Relaxed point defects in PbSe3 (P21/m)

Each is one defect in a periodic cell, named by the atoms that it adds and removes. Nearby atoms may have rearranged, and its site needn't be the most stable one. Unless it was free, the lattice is the bulk crystal's, which may come from another functional.

One Se vacancy (Pb12Se35), loosely relaxed in r2SCAN+rVV10:
47
Lattice="4.2995 0 8.9324 12.0837 0 -1.0808 0 12.5841 0" pbc="T T T"
Se 7.415 7.339 -0.273
Se 7.646 11.804 -0.162
Se 7.676 2.815 -0.136
Se 11.549 3.115 0.223
Se 11.565 11.515 0.241
Se 1.47 7.34 0.429
Se 11.63 7.335 0.417
Se 5.55 2.979 0.638
Se 5.524 11.664 0.625
Se 1.594 11.606 0.685
Se 1.61 3.025 0.786
Se 5.574 7.336 0.936
Se 9.416 5.134 2.629
Se 9.458 1.041 2.737
Pb 12.545 1.032 2.72
Pb 12.5 5.226 2.689
Pb 12.512 9.45 2.724
Se 9.43 9.554 2.667
Se 3.372 5.245 3.132
Pb 6.484 1.032 3.207
Pb 6.426 5.194 3.157
Se 3.392 9.456 3.232
Pb 6.433 9.496 3.197
Se 3.424 1.041 3.328
Pb 9.581 7.339 4.543
Pb 9.597 3.128 4.678
Se 12.678 3.109 4.679
Se 12.688 7.325 4.665
Pb 9.616 11.576 4.7
Se 12.706 11.575 4.727
Se 6.648 7.338 5.128
Se 6.629 3.101 5.158
Pb 3.561 3.193 5.209
Pb 3.575 7.325 5.15
Se 6.671 11.593 5.213
Pb 3.581 11.543 5.275
Se 15.501 1.069 6.75
Se 10.837 5.379 6.921
Se 10.777 9.339 6.886
Se 12.018 1.036 7.148
Se 15.075 5.066 7.418
Se 15.005 9.603 7.439
Se 4.877 9.389 7.531
Se 4.978 5.357 7.591
Se 5.63 1.075 7.819
Se 8.964 4.965 8.023
Se 8.917 9.719 8.016

One Se vacancy (Pb12Se35, charge +2), relaxed in r2SCAN+rVV10:
47
Lattice="4.2995 0 8.9324 12.0837 0 -1.0808 0 12.5841 0" pbc="T T T"
Se 7.508 7.32 -0.105
Se 7.499 3.062 0.015
Se 7.529 11.59 0.019
Se 11.495 7.336 0.106
Se 11.501 3.215 0.287
Se 11.468 11.423 0.273
Se 1.398 3.121 0.437
Se 1.439 7.329 0.363
Se 1.397 11.539 0.501
Se 5.457 3.161 0.809
Se 5.487 11.479 0.81
Se 5.564 7.317 0.905
Se 9.58 5.238 2.631
Se 9.561 9.451 2.641
Se 9.633 1.038 2.716
Pb 12.67 5.269 2.667
Pb 12.649 9.404 2.692
Pb 12.54 1.036 2.76
Se 3.538 5.191 3.21
Pb 6.665 5.25 3.206
Pb 6.649 9.422 3.212
Se 3.515 9.499 3.228
Pb 6.795 1.046 3.258
Se 12.886 3.161 4.627
Pb 9.746 7.345 4.612
Pb 9.781 3.239 4.687
Se 12.881 7.328 4.673
Pb 9.759 11.456 4.703
Se 12.838 11.504 4.654
Pb 3.724 7.341 5.145
Se 6.853 3.125 5.192
Pb 3.764 3.25 5.214
Se 6.819 7.339 5.201
Pb 3.74 11.446 5.24
Se 6.813 11.554 5.192
Se 10.872 5.323 6.993
Se 10.903 9.406 7.006
Se 11.016 1.089 7.072
Se 14.878 1.058 7.319
Se 14.849 5.239 7.327
Se 14.851 9.463 7.343
Se 4.723 5.178 7.372
Se 4.727 9.546 7.387
Se 4.834 1.077 7.597
Se 8.923 1.05 7.722
Se 8.901 5.21 7.946
Se 8.921 9.507 7.939

One Se vacancy (Pb12Se35, charge +1, atomic moments summing to 0.6 μB), loosely relaxed in r2SCAN+rVV10:
47
Lattice="4.2995 0 8.9324 12.0837 0 -1.0808 0 12.5841 0" pbc="T T T"
Se 7.47 3.055 -0.037
Se 7.502 7.331 -0.04
Se 7.509 11.566 0.045
Se 11.337 3.181 0.221
Se 1.49 7.256 0.159
Se 11.657 7.47 0.15
Se 11.672 11.54 0.367
Se 1.605 11.683 0.557
Se 1.379 3.071 0.698
Se 5.455 11.5 0.803
Se 5.47 3.184 0.855
Se 5.514 7.312 0.889
Se 9.568 5.267 2.631
Pb 12.672 5.298 2.609
Se 9.568 9.461 2.644
Se 9.604 1.044 2.726
Pb 12.658 9.388 2.682
Pb 12.539 1.043 2.768
Se 3.539 5.207 3.196
Pb 6.634 5.268 3.23
Pb 6.619 9.432 3.2
Se 3.517 9.522 3.242
Pb 6.773 1.062 3.293
Se 12.858 3.183 4.592
Pb 9.743 7.354 4.62
Pb 9.782 3.26 4.67
Se 12.854 7.306 4.659
Pb 9.761 11.456 4.699
Se 12.824 11.535 4.661
Pb 3.718 3.105 5.071
Se 6.858 3.138 5.205
Pb 3.713 7.334 5.202
Se 6.792 7.375 5.2
Pb 3.708 11.512 5.229
Se 6.811 11.547 5.197
Se 15.109 1.033 6.994
Se 10.943 1.113 7.047
Se 10.853 5.311 7.008
Se 10.946 9.422 7.057
Se 4.43 4.946 7.211
Se 4.611 9.612 7.372
Se 14.699 4.934 7.454
Se 5.197 1.091 7.732
Se 14.942 9.625 7.665
Se 8.878 1.026 7.779
Se 8.917 9.477 7.886
Se 8.879 5.24 7.963

One Se vacancy (Pb12Se35, charge -2), relaxed in r2SCAN+rVV10:
47
Lattice="4.2995 0 8.9324 12.0837 0 -1.0808 0 12.5841 0" pbc="T T T"
Se 10.826 11.792 -0.441
Se 7.336 7.239 -0.282
Se 1.663 3.05 -0.068
Se 7.457 11.692 0.186
Se 11.689 7.257 0.324
Se 12.067 3.057 0.371
Se 4.891 3.082 0.602
Se 7.126 3.092 0.59
Se 1.672 7.551 0.625
Se 5.317 11.484 0.747
Se 5.522 7.373 0.971
Se 0.953 11.677 1.208
Se 9.59 5.22 2.548
Pb 12.715 1.047 2.599
Pb 12.61 9.44 2.61
Se 9.502 9.496 2.612
Se 9.642 1.064 2.72
Pb 12.666 5.102 2.679
Pb 6.639 0.989 3.25
Se 3.576 1.053 3.217
Pb 6.602 5.226 3.166
Se 3.548 5.172 3.336
Pb 6.552 9.475 3.332
Se 3.505 9.488 3.416
Pb 9.755 7.331 4.518
Pb 9.79 3.189 4.62
Se 12.767 11.456 4.59
Se 12.785 7.355 4.697
Pb 9.736 11.528 4.657
Se 12.863 3.086 4.759
Se 6.812 3.124 5.121
Se 6.788 7.295 5.179
Pb 3.749 3.064 5.294
Pb 3.642 7.334 5.313
Se 6.771 11.56 5.34
Pb 3.652 11.661 5.386
Se 15.392 9.407 6.67
Se 10.825 9.374 6.918
Se 14.729 0.921 7.038
Se 10.701 5.295 7.001
Se 9.245 1.1 7.239
Se 11.465 1.098 7.362
Se 4.973 5.181 7.504
Se 15.155 5.404 7.535
Se 5.537 9.437 7.849
Se 8.682 5.04 7.932
Se 8.88 9.669 7.935

One Se vacancy (Pb12Se35, charge -1, atomic moments summing to 0.7 μB), loosely relaxed in r2SCAN+rVV10:
47
Lattice="4.2995 0 8.9324 12.0837 0 -1.0808 0 12.5841 0" pbc="T T T"
Se 7.438 7.248 -0.273
Se 7.719 11.803 -0.22
Se 7.653 2.819 -0.138
Se 11.613 3.168 0.13
Se 11.638 11.494 0.146
Se 11.701 7.358 0.295
Se 5.514 2.913 0.611
Se 1.701 7.378 0.628
Se 1.701 11.549 0.737
Se 1.692 3.056 0.82
Se 5.665 11.884 0.776
Se 5.581 7.332 0.913
Pb 12.398 1.041 2.682
Se 9.334 5.12 2.689
Pb 12.373 5.24 2.659
Pb 12.373 9.452 2.674
Se 9.343 9.57 2.704
Se 9.375 1.052 2.778
Pb 6.32 9.537 3.115
Pb 6.33 5.19 3.156
Se 3.301 5.259 3.249
Se 3.352 1.06 3.343
Pb 6.373 1.056 3.253
Se 3.303 9.439 3.294
Se 12.554 7.333 4.626
Pb 9.482 7.382 4.614
Pb 9.517 3.138 4.74
Se 12.568 3.121 4.657
Se 12.568 11.571 4.702
Pb 9.523 11.571 4.765
Se 6.505 7.377 5.063
Pb 3.456 7.356 5.247
Se 6.515 11.558 5.222
Pb 3.444 3.192 5.274
Se 6.5 3.219 5.257
Pb 3.453 11.551 5.306
Se 15.624 1.031 6.79
Se 10.78 5.336 6.919
Se 10.599 9.355 6.879
Se 15.437 9.436 6.917
Se 12.051 1.044 7.142
Se 15.458 5.14 7.052
Se 5.515 5.31 7.653
Se 5.534 9.399 7.661
Se 5.74 1.051 7.787
Se 8.9 4.945 8.031
Se 8.793 9.478 8.17

One Se vacancy (Pb12Se35), loosely relaxed in HSE06:
47
Lattice="4.2995 0 8.9324 12.0837 0 -1.0808 0 12.5841 0" pbc="T T T"
Se 7.313 7.336 -0.402
Se 7.67 2.792 -0.062
Se 7.634 11.84 -0.088
Se 11.52 3.166 0.163
Se 11.536 11.475 0.189
Se 1.375 7.334 0.296
Se 11.612 7.35 0.393
Se 5.513 3.082 0.609
Se 5.476 11.578 0.594
Se 1.582 11.698 0.71
Se 1.589 2.943 0.801
Se 5.557 7.348 0.914
Se 9.428 5.136 2.643
Pb 12.561 1.034 2.748
Pb 12.502 5.229 2.696
Pb 12.517 9.45 2.74
Se 9.452 9.55 2.674
Se 9.475 1.04 2.779
Se 3.377 5.229 3.124
Pb 6.426 5.209 3.185
Se 3.409 9.458 3.226
Pb 6.437 9.486 3.216
Se 3.436 1.038 3.348
Pb 6.501 1.041 3.253
Pb 9.58 7.337 4.527
Pb 9.617 3.138 4.669
Se 12.696 3.115 4.663
Se 12.663 7.324 4.678
Pb 9.641 11.56 4.689
Se 12.731 11.576 4.714
Pb 3.569 7.319 5.109
Se 6.626 7.344 5.14
Se 6.647 3.107 5.171
Pb 3.576 3.182 5.199
Se 6.689 11.599 5.213
Pb 3.603 11.54 5.261
Se 15.542 1.061 6.686
Se 10.859 5.419 6.932
Se 10.795 9.299 6.892
Se 11.981 1.038 7.289
Se 15.103 4.939 7.417
Se 4.852 9.337 7.508
Se 15.04 9.715 7.478
Se 4.972 5.414 7.585
Se 5.66 1.054 7.914
Se 8.989 4.853 7.987
Se 8.943 9.806 7.998

One Se vacancy (Pb12Se35, charge -2), relaxed in HSE06:
47
Lattice="4.2995 0 8.9324 12.0837 0 -1.0808 0 12.5841 0" pbc="T T T"
Se 8.06 11.779 -0.152
Se 7.342 7.245 -0.128
Se 7.672 2.717 -0.046
Se 11.651 3.184 0.105
Se 11.598 11.541 0.115
Se 5.439 2.92 0.392
Se 11.558 7.342 0.387
Se 1.394 7.408 0.375
Se 1.661 11.657 0.696
Se 1.722 2.92 0.784
Se 5.365 7.405 0.88
Se 5.972 11.775 0.85
Se 9.406 5.097 2.694
Pb 12.403 5.254 2.71
Pb 12.435 9.463 2.705
Se 9.414 9.58 2.715
Se 9.446 1.102 2.769
Pb 12.453 1.057 2.754
Se 3.32 5.248 3.118
Pb 6.384 9.586 3.078
Pb 6.464 1.032 3.18
Pb 6.417 5.199 3.166
Se 3.356 9.462 3.227
Se 3.415 1.041 3.347
Se 12.623 7.366 4.634
Se 12.614 3.126 4.67
Pb 9.546 3.157 4.713
Pb 9.557 7.47 4.695
Se 12.638 11.579 4.695
Pb 9.563 11.589 4.759
Se 6.574 7.342 5.02
Pb 3.563 7.326 5.09
Pb 3.534 3.208 5.179
Se 6.595 11.599 5.209
Se 6.525 3.314 5.286
Pb 3.545 11.548 5.258
Se 15.656 1.078 6.647
Se 10.179 9.442 6.885
Se 11.036 5.534 7.051
Se 15.341 4.914 7.248
Se 12.186 0.994 7.277
Se 15.104 9.747 7.359
Se 5.273 5.42 7.575
Se 4.996 9.312 7.557
Se 5.777 1.046 7.854
Se 9.077 4.813 7.855
Se 8.424 8.981 8.237

One Se vacancy (Pb12Se35, charge -1, atomic moments summing to 0.7 μB), loosely relaxed in HSE06:
47
Lattice="4.2995 0 8.9324 12.0837 0 -1.0808 0 12.5841 0" pbc="T T T"
Se 7.644 11.66 -0.247
Se 7.517 2.605 -0.063
Se 11.509 3.219 0.114
Se 7.376 7.128 0.058
Se 11.34 11.49 0.06
Se 1.389 7.402 0.29
Se 5.304 2.966 0.39
Se 11.61 7.358 0.378
Se 1.596 2.932 0.858
Se 5.322 7.506 0.856
Se 1.439 11.663 0.869
Se 5.667 11.816 0.874
Se 9.503 1.08 2.722
Se 9.462 5.125 2.68
Pb 12.491 5.243 2.706
Se 9.483 9.549 2.742
Pb 12.503 9.472 2.718
Pb 12.538 1.075 2.765
Se 3.376 5.247 3.104
Pb 6.471 5.217 3.139
Pb 6.518 1.054 3.23
Se 3.431 9.485 3.211
Pb 6.449 9.576 3.174
Se 3.471 1.062 3.341
Pb 9.625 7.382 4.625
Se 12.704 7.368 4.614
Pb 9.619 3.13 4.68
Se 12.695 3.145 4.7
Pb 9.648 11.601 4.74
Se 12.705 11.589 4.713
Pb 3.608 7.334 5.064
Se 6.65 7.328 5.054
Pb 3.599 3.223 5.173
Se 6.633 3.27 5.197
Pb 3.617 11.561 5.249
Se 6.667 11.604 5.244
Se 15.607 1.075 6.653
Se 10.512 9.354 6.821
Se 11.982 0.946 7.202
Se 11.113 5.536 7.159
Se 15.221 4.94 7.282
Se 15.038 9.712 7.303
Se 4.954 9.349 7.497
Se 5.15 5.431 7.577
Se 9.074 4.832 7.787
Se 5.708 1.035 7.989
Se 8.738 9.241 8.174
